Relaxed structures: R-3m CdCl2(0001) on I-42d ZnCN2(110)

8 cells of CdCl2(0001) on 3 of ZnCN2(110), with [10-10] along [1-1-1]; the film is strained by +1.1% and −2.7% in the plane and +1.1% along its normal. The learned potential PET-MAD placed the film on the substrate, for up to three pairs of terminations. DFT then relaxed up to 6 Å on each side of the interface, with the rest of the substrate held and the rest of the film rigid, and the same atoms of each slab alone.

The interface (36 C, 32 Cd, 64 Cl, 72 N and 36 Zn atoms), relaxed in r2SCAN+rVV10:
240
Lattice="-2.7246 6.1467 0 -13.6229 -6.1467 0 0 0 53.76" pbc="T T F"
N -12.647 1.429 7.038
N -7.197 1.429 7.038
N -1.748 1.429 7.038
C -14.275 -4.321 7.266
C -11.551 1.826 7.266
C -6.102 1.826 7.266
N -13.116 -3.891 7.473
N -10.391 2.255 7.473
N -4.942 2.255 7.473
N -14.557 -0.874 7.789
N -9.108 -0.874 7.789
N -3.659 -0.874 7.789
Zn -11.581 -4.994 7.913
Zn -13.021 -2.035 7.854
Zn -7.572 -2.035 7.854
Zn -8.857 1.152 7.913
Zn -3.408 1.152 7.913
Zn -4.847 4.112 7.854
C -15.678 -1.209 8.143
C -10.229 -1.209 8.143
C -4.779 -1.209 8.143
N -11.334 -1.469 8.579
N -5.885 -1.469 8.579
N -3.16 4.678 8.579
N -11.38 -4.729 9.968
N -8.655 1.418 9.968
N -3.206 1.418 9.968
C -12.987 1.137 10.363
C -7.538 1.137 10.363
C -2.088 1.137 10.363
Zn -11.578 -1.175 10.563
Zn -6.129 -1.175 10.563
Zn -3.405 4.971 10.563
N -11.866 0.795 10.717
N -6.417 0.795 10.717
N -0.967 0.795 10.717
N -13.195 -2.3 10.812
N -7.746 -2.3 10.812
N -5.021 3.847 10.812
Zn -12.958 -4.306 11.056
Zn -10.234 1.841 11.056
Zn -4.785 1.841 11.056
C -14.302 -1.924 11.172
C -8.853 -1.924 11.172
C -6.128 4.223 11.172
N -15.405 -1.599 11.575
N -9.956 -1.599 11.575
N -4.506 -1.599 11.575
N -12.694 -4.532 13.043
N -9.97 1.614 13.043
N -4.52 1.614 13.043
C -11.579 -4.198 13.428
C -8.855 1.948 13.428
C -3.406 1.948 13.428
Zn -10.217 -1.816 13.561
Zn -4.768 -1.816 13.561
Zn -2.043 4.331 13.561
N -10.465 -3.813 13.762
N -7.74 2.333 13.762
N -2.291 2.333 13.762
N -11.827 -0.74 13.918
N -6.378 -0.74 13.918
N -3.654 5.407 13.918
Zn -11.579 1.258 14.119
Zn -6.13 1.257 14.119
Zn -0.681 1.258 14.119
C -12.942 -1.125 14.252
C -7.493 -1.125 14.252
C -4.768 5.022 14.252
N -14.056 -1.459 14.637
N -8.607 -1.459 14.637
N -5.883 4.688 14.637
N -14.056 -4.688 16.117
N -11.332 1.459 16.117
N -5.883 1.459 16.117
C -12.942 -5.022 16.502
C -10.217 1.125 16.502
C -4.768 1.125 16.502
Zn -14.304 -1.258 16.634
Zn -8.855 -1.258 16.634
Zn -3.406 -1.257 16.634
N -14.552 0.74 16.836
N -9.103 0.74 16.836
N -3.654 0.74 16.836
N -10.465 -2.333 16.991
N -7.74 3.813 16.991
N -2.291 3.813 16.991
Zn -10.217 -4.331 17.193
Zn -7.493 1.816 17.193
Zn -2.043 1.816 17.193
C -11.579 -1.948 17.325
C -6.13 -1.948 17.325
C -3.406 4.198 17.325
N -12.694 -1.615 17.71
N -7.245 -1.614 17.71
N -4.52 4.532 17.71
N -12.666 1.602 19.179
N -7.22 1.601 19.177
N -1.774 1.604 19.183
C -14.291 -4.221 19.591
C -11.565 1.931 19.591
C -6.115 1.931 19.584
Zn -12.96 -1.839 19.706
Zn -7.508 -1.827 19.707
Zn -4.793 4.32 19.707
N -5.01 2.314 19.948
N -13.183 -3.844 19.961
N -14.577 -0.775 20.024
N -9.132 -0.769 20.024
N -3.683 -0.759 20.035
N -10.461 2.314 19.965
Zn -11.559 -4.952 20.211
Zn -8.835 1.2 20.211
Zn -3.388 1.213 20.232
C -15.705 -1.114 20.364
C -10.256 -1.12 20.367
C -4.809 -1.106 20.375
N -11.373 -1.409 20.765
N -5.928 -1.39 20.773
N -3.203 4.757 20.759
N -11.287 -4.695 22.208
N -8.571 1.468 22.202
N -3.108 1.488 22.224
C -12.902 1.178 22.631
C -7.467 1.198 22.642
C -2.004 1.196 22.648
Zn -11.53 -1.197 22.813
Zn -6.073 -1.168 22.826
Zn -3.363 4.955 22.807
Zn -12.963 -4.18 22.986
N -11.783 0.828 22.986
N -6.358 0.848 23.021
N -0.891 0.831 23.009
Zn -10.246 1.983 22.981
Zn -4.783 1.947 23.059
N -13.05 -2.302 23.281
N -7.562 -2.292 23.328
N -4.878 3.837 23.26
C -14.21 -1.844 23.433
C -6.008 4.362 23.403
C -8.733 -1.849 23.453
N -15.302 -1.424 23.641
N -9.836 -1.447 23.628
N -4.335 -1.261 23.587
Cl -4.693 1.346 26.123
Cl -14.571 0.621 26.21
Cl -11.172 2.092 26.235
Cl -1.271 2.828 26.242
Cl -4.316 5.2 26.212
Cl -11.529 -1.725 26.29
Cl -8.088 -0.193 26.251
Cl -7.796 3.556 26.26
Cd -3.792 -0.719 27.559
Cd -3.45 3.13 27.627
Cd -10.619 -3.771 27.708
Cd -7.207 -2.255 27.697
Cd -13.687 -1.462 27.667
Cd -10.264 0.065 27.701
Cd -0.384 0.836 27.718
Cd -6.854 1.581 27.707
Cl -9.353 -1.979 29.147
Cl -5.908 -0.442 29.096
Cl -12.447 0.338 29.141
Cl -2.605 1.078 29.088
Cl -5.597 3.404 29.082
Cl -2.209 4.929 29.115
Cl -12.785 -3.507 29.161
Cl -9.035 1.851 29.164
Cl -10.57 -3.832 32.084
Cl -7.165 -2.295 32.084
Cl -13.636 -1.527 32.084
Cl -3.759 -0.758 32.084
Cl -10.23 0.01 32.084
Cl -0.353 0.778 32.084
Cl -6.824 1.547 32.084
Cl -3.418 3.083 32.084
Cd -12.732 -3.569 33.541
Cd -9.326 -2.032 33.541
Cd -5.92 -0.495 33.541
Cd -12.391 0.273 33.541
Cd -2.515 1.041 33.541
Cd -8.986 1.81 33.541
Cd -5.58 3.346 33.541
Cd -2.174 4.883 33.541
Cl -11.487 -1.769 34.998
Cl -8.082 -0.232 34.998
Cl -14.552 0.536 34.998
Cl -4.676 1.305 34.998
Cl -11.147 2.073 34.998
Cl -1.27 2.841 34.998
Cl -7.741 3.61 34.998
Cl -4.335 5.146 34.998
Cl -12.727 -3.575 37.94
Cl -9.322 -2.039 37.94
Cl -5.916 -0.502 37.94
Cl -12.387 0.266 37.94
Cl -2.51 1.035 37.94
Cl -8.981 1.803 37.94
Cl -5.575 3.34 37.94
Cl -2.17 4.876 37.94
Cd -11.483 -1.776 39.397
Cd -8.078 -0.239 39.397
Cd -14.548 0.529 39.397
Cd -4.672 1.297 39.397
Cd -11.143 2.066 39.397
Cd -1.266 2.834 39.397
Cd -7.737 3.603 39.397
Cd -4.331 5.139 39.397
Cl -10.579 -3.818 40.855
Cl -7.173 -2.281 40.855
Cl -13.644 -1.513 40.855
Cl -3.767 -0.744 40.855
Cl -10.238 0.024 40.855
Cl -0.362 0.792 40.855
Cl -6.833 1.561 40.855
Cl -3.427 3.097 40.855
Cl -11.452 -1.824 43.8
Cl -8.046 -0.288 43.8
Cl -14.517 0.481 43.8
Cl -4.64 1.249 43.8
Cl -11.111 2.017 43.8
Cl -1.235 2.786 43.8
Cl -7.705 3.554 43.8
Cl -4.3 5.091 43.8
Cd -10.55 -3.865 45.252
Cd -7.144 -2.328 45.252
Cd -13.615 -1.56 45.252
Cd -3.738 -0.791 45.252
Cd -10.209 -0.023 45.252
Cd -0.332 0.745 45.252
Cd -6.803 1.514 45.252
Cd -3.398 3.05 45.252
Cl -12.712 -3.602 46.712
Cl -9.306 -2.065 46.712
Cl -5.901 -0.529 46.712
Cl -12.371 0.24 46.712
Cl -2.495 1.008 46.712
Cl -8.966 1.776 46.712
Cl -5.56 3.313 46.712
Cl -2.154 4.85 46.712

The strained slab of R-3m CdCl2(0001) alone (32 Cd and 64 Cl atoms), relaxed in r2SCAN+rVV10:
96
Lattice="-2.7246 6.1467 0 -13.6229 -6.1467 0 0 0 33.6" pbc="T T F"
Cl -11.508 -1.736 6.547
Cl -8.102 -0.199 6.547
Cl -14.577 0.569 6.549
Cl -4.699 1.339 6.547
Cl -11.169 2.106 6.548
Cl -1.292 2.874 6.547
Cl -7.764 3.641 6.547
Cl -4.358 5.179 6.545
Cd -10.604 -3.778 8.009
Cd -7.199 -2.24 8.008
Cd -13.668 -1.472 8.007
Cd -3.794 -0.703 8.004
Cd -10.262 0.065 8.006
Cd -0.388 0.831 8.01
Cd -6.858 1.6 8.01
Cd -3.452 3.139 8.005
Cl -12.766 -3.513 9.459
Cl -9.36 -1.975 9.46
Cl -5.955 -0.44 9.46
Cl -12.423 0.329 9.459
Cl -2.551 1.099 9.458
Cl -9.019 1.867 9.46
Cl -5.614 3.404 9.458
Cl -2.207 4.938 9.46
Cl -10.569 -3.823 12.426
Cl -7.164 -2.287 12.426
Cl -13.635 -1.518 12.426
Cl -3.758 -0.75 12.426
Cl -10.229 0.018 12.426
Cl -0.352 0.787 12.426
Cl -6.823 1.555 12.426
Cl -3.417 3.092 12.426
Cd -12.731 -3.56 13.883
Cd -9.325 -2.024 13.883
Cd -5.92 -0.487 13.883
Cd -12.39 0.281 13.883
Cd -2.514 1.05 13.883
Cd -8.985 1.818 13.883
Cd -5.579 3.355 13.883
Cd -2.173 4.891 13.883
Cl -11.486 -1.76 15.341
Cl -8.081 -0.224 15.341
Cl -14.552 0.545 15.341
Cl -4.675 1.313 15.341
Cl -11.146 2.081 15.341
Cl -1.269 2.85 15.341
Cl -7.74 3.618 15.341
Cl -4.334 5.155 15.341
Cl -12.726 -3.567 18.283
Cl -9.321 -2.03 18.283
Cl -5.915 -0.494 18.283
Cl -12.386 0.275 18.283
Cl -2.509 1.043 18.283
Cl -8.98 1.811 18.283
Cl -5.574 3.348 18.283
Cl -2.169 4.885 18.283
Cd -11.482 -1.767 19.74
Cd -8.077 -0.231 19.74
Cd -14.547 0.538 19.74
Cd -4.671 1.306 19.74
Cd -11.142 2.074 19.74
Cd -1.265 2.843 19.74
Cd -7.736 3.611 19.74
Cd -4.33 5.148 19.74
Cl -10.578 -3.809 21.197
Cl -7.172 -2.273 21.197
Cl -13.643 -1.504 21.197
Cl -3.767 -0.736 21.197
Cl -10.238 0.032 21.197
Cl -0.361 0.801 21.197
Cl -6.832 1.569 21.197
Cl -3.426 3.106 21.197
Cl -14.857 -3.353 24.143
Cl -11.451 -1.816 24.143
Cl -8.045 -0.279 24.143
Cl -14.516 0.489 24.143
Cl -4.639 1.257 24.143
Cl -11.11 2.026 24.143
Cl -7.705 3.562 24.143
Cl -4.299 5.099 24.143
Cd -13.954 -5.393 25.595
Cd -10.549 -3.856 25.595
Cd -7.143 -2.32 25.595
Cd -13.614 -1.551 25.595
Cd -3.737 -0.783 25.595
Cd -10.208 -0.015 25.595
Cd -6.802 1.522 25.595
Cd -3.397 3.059 25.595
Cl -12.711 -3.593 27.055
Cl -9.305 -2.057 27.055
Cl -5.9 -0.52 27.055
Cl -12.371 0.248 27.055
Cl -2.494 1.017 27.055
Cl -8.965 1.785 27.055
Cl -5.559 3.322 27.055
Cl -2.153 4.858 27.055
